Relaxed structures from a DFT study of thiophene adsorbed on Ru(0001), with a quarter layer of O in hcp hollows (2×2)

They can include metastable forms and reference structures, such as a clean host or a free molecule. Learned potentials proposed many of the starting structures, and made any amorphous part.

A slab (C4H4O4Ru64S), relaxed in r2SCAN+rVV10 with the first 32 atoms held:
77
Lattice="10.788 0 0 -5.394 9.3427 0 0 0 28" pbc="T T F"
Ru 0 1.557 5
Ru 2.697 1.557 5
Ru 5.394 1.557 5
Ru 8.091 1.557 5
Ru -1.349 3.893 5
Ru 1.349 3.893 5
Ru 4.045 3.893 5
Ru 6.743 3.893 5
Ru -2.697 6.229 5
Ru 0 6.229 5
Ru 2.697 6.229 5
Ru 5.394 6.229 5
Ru -4.045 8.564 5
Ru -1.349 8.564 5
Ru 1.349 8.564 5
Ru 4.045 8.564 5
Ru 1.349 0.779 7.126
Ru 4.045 0.779 7.126
Ru 6.743 0.779 7.126
Ru 9.44 0.779 7.126
Ru 0 3.114 7.126
Ru 2.697 3.114 7.126
Ru 5.394 3.114 7.126
Ru 8.091 3.114 7.126
Ru -1.349 5.45 7.126
Ru 1.349 5.45 7.126
Ru 4.045 5.45 7.126
Ru 6.743 5.45 7.126
Ru -2.697 7.786 7.126
Ru 0 7.786 7.126
Ru 2.697 7.786 7.126
Ru 5.394 7.786 7.126
Ru -0.001 1.554 9.224
Ru 5.407 1.561 9.224
Ru 1.326 3.885 9.223
Ru 4.066 3.882 9.225
Ru -2.691 6.216 9.222
Ru 5.423 6.224 9.236
Ru 8.093 1.524 9.265
Ru 2.699 1.551 9.28
Ru -1.319 3.898 9.261
Ru 6.719 3.904 9.256
Ru 0.002 6.217 9.256
Ru 2.696 6.232 9.257
Ru -4.024 8.575 9.288
Ru -1.361 8.574 9.286
Ru 1.362 8.574 9.26
Ru 4.033 8.577 9.255
Ru 9.364 0.749 11.347
Ru 8.091 3.118 11.259
Ru -0.035 3.175 11.348
Ru 2.706 3.187 11.318
Ru 5.415 3.183 11.343
Ru -1.306 5.406 11.329
Ru 4.107 5.426 11.282
Ru 6.696 5.409 11.336
Ru 0.016 7.777 11.274
Ru 2.705 7.8 11.348
Ru 5.376 7.778 11.269
Ru 1.432 0.73 11.373
Ru 3.971 0.739 11.369
Ru 6.831 0.739 11.353
Ru 1.287 5.461 11.362
Ru -2.693 7.882 11.373
O 0.001 1.521 12.502
O 5.408 1.545 12.494
O -2.688 6.231 12.505
C 2.767 3.709 13.41
C 1.442 4.314 13.423
O 2.882 7.612 13.378
C 1.341 5.732 13.512
S 3.967 5.039 13.582
H 0.591 3.687 13.683
H 0.407 6.143 13.896
H 2.949 2.843 14.041
C 2.572 6.476 13.974
H 2.629 6.568 15.07

A slab (C4H4O4Ru64S), relaxed in rev-vdW-DF2 with the first 32 atoms held:
77
Lattice="10.8452 0 0 -5.4226 9.3922 0 0 0 28.1484" pbc="T T F"
Ru 0 1.565 5.027
Ru 2.711 1.565 5.027
Ru 5.423 1.565 5.027
Ru 8.134 1.565 5.027
Ru -1.356 3.914 5.027
Ru 1.356 3.914 5.027
Ru 4.066 3.914 5.027
Ru 6.779 3.914 5.027
Ru -2.711 6.262 5.027
Ru 0 6.262 5.027
Ru 2.711 6.262 5.027
Ru 5.423 6.262 5.027
Ru -4.066 8.609 5.027
Ru -1.356 8.609 5.027
Ru 1.356 8.609 5.027
Ru 4.066 8.609 5.027
Ru 1.356 0.783 7.164
Ru 4.066 0.783 7.164
Ru 6.779 0.783 7.164
Ru 9.49 0.783 7.164
Ru 0 3.131 7.164
Ru 2.711 3.131 7.164
Ru 5.423 3.131 7.164
Ru 8.134 3.131 7.164
Ru -1.356 5.479 7.164
Ru 1.356 5.479 7.164
Ru 4.066 5.479 7.164
Ru 6.779 5.479 7.164
Ru -2.711 7.827 7.164
Ru 0 7.827 7.164
Ru 2.711 7.827 7.164
Ru 5.423 7.827 7.164
Ru 8.135 1.536 9.311
Ru 0 1.563 9.273
Ru 2.713 1.56 9.326
Ru 5.434 1.569 9.273
Ru -1.328 3.92 9.307
Ru 1.335 3.906 9.273
Ru 4.086 3.903 9.273
Ru 6.756 3.925 9.303
Ru -2.705 6.25 9.271
Ru 0.002 6.252 9.305
Ru 2.71 6.266 9.306
Ru 5.451 6.26 9.284
Ru -4.049 8.62 9.335
Ru -1.366 8.619 9.333
Ru 1.367 8.619 9.308
Ru 4.056 8.622 9.304
Ru 8.133 3.136 11.321
Ru 4.126 5.456 11.339
Ru 0.017 7.819 11.336
Ru 5.405 7.819 11.332
Ru 1.439 0.736 11.433
Ru 3.995 0.745 11.428
Ru 6.866 0.745 11.413
Ru 9.416 0.758 11.407
Ru -0.037 3.189 11.404
Ru 2.721 3.204 11.38
Ru 5.444 3.199 11.405
Ru -1.314 5.436 11.391
Ru 6.734 5.441 11.396
Ru 1.298 5.492 11.428
Ru 2.718 7.84 11.409
Ru -2.708 7.92 11.432
O 0.003 1.531 12.57
O 5.435 1.551 12.561
O -2.702 6.267 12.573
O 2.912 7.657 13.443
C 2.776 3.737 13.474
C 1.452 4.355 13.497
S 3.999 5.058 13.644
C 1.361 5.777 13.587
H 0.593 3.73 13.765
H 0.423 6.198 13.975
C 2.595 6.519 14.045
H 2.957 2.862 14.109
H 2.666 6.613 15.148

A slab (C4H4O4Ru64S), relaxed in vdW-DF2 with the first 32 atoms held:
77
Lattice="11.1785 0 0 -5.5893 9.6809 0 0 0 29.0136" pbc="T T F"
Ru 0 1.613 5.181
Ru 2.795 1.613 5.181
Ru 5.589 1.613 5.181
Ru 8.384 1.613 5.181
Ru -1.398 4.034 5.181
Ru 1.398 4.034 5.181
Ru 4.191 4.034 5.181
Ru 6.987 4.034 5.181
Ru -2.795 6.455 5.181
Ru 0 6.455 5.181
Ru 2.795 6.455 5.181
Ru 5.589 6.455 5.181
Ru -4.191 8.874 5.181
Ru -1.398 8.874 5.181
Ru 1.398 8.874 5.181
Ru 4.191 8.874 5.181
Ru 1.398 0.807 7.384
Ru 4.191 0.807 7.384
Ru 6.987 0.807 7.384
Ru 9.782 0.807 7.384
Ru 0 3.227 7.384
Ru 2.795 3.227 7.384
Ru 5.589 3.227 7.384
Ru 8.384 3.227 7.384
Ru -1.398 5.647 7.384
Ru 1.398 5.647 7.384
Ru 4.191 5.647 7.384
Ru 6.987 5.647 7.384
Ru -2.795 8.068 7.384
Ru 0 8.068 7.384
Ru 2.795 8.068 7.384
Ru 5.589 8.068 7.384
Ru -0.001 1.607 9.541
Ru 5.604 1.605 9.547
Ru -2.793 6.443 9.545
Ru 2.802 1.61 9.636
Ru 8.389 1.574 9.6
Ru -1.368 4.044 9.594
Ru 1.373 4.028 9.573
Ru 4.217 4.022 9.58
Ru 6.959 4.033 9.593
Ru -0.001 6.435 9.587
Ru 5.61 6.446 9.561
Ru 2.797 6.454 9.587
Ru -4.172 8.889 9.618
Ru -1.418 8.877 9.612
Ru 1.413 8.885 9.591
Ru 4.177 8.887 9.592
Ru 8.382 3.224 11.659
Ru -0.047 3.303 11.745
Ru 2.782 3.268 11.749
Ru 1.377 5.635 11.735
Ru 4.269 5.635 11.69
Ru 6.966 5.637 11.719
Ru 5.561 8.05 11.664
Ru 0.012 8.054 11.663
Ru 1.486 0.746 11.784
Ru 4.107 0.735 11.773
Ru 7.084 0.753 11.765
Ru 9.689 0.761 11.767
Ru -1.315 5.58 11.752
Ru 2.789 8.089 11.761
Ru -2.798 8.171 11.784
Ru 5.598 3.319 11.853
O 5.603 1.503 12.914
O -0.005 1.594 12.909
O -2.759 6.457 12.918
S 4.768 4.522 13.838
C 3.224 3.593 14.036
C 1.681 5.636 13.982
O 2.803 7.789 13.997
C 1.971 4.221 14.146
H 0.658 5.911 14.258
H 3.35 2.596 14.443
H 1.14 3.572 14.406
C 2.614 6.662 14.502
H 3.128 6.454 15.452
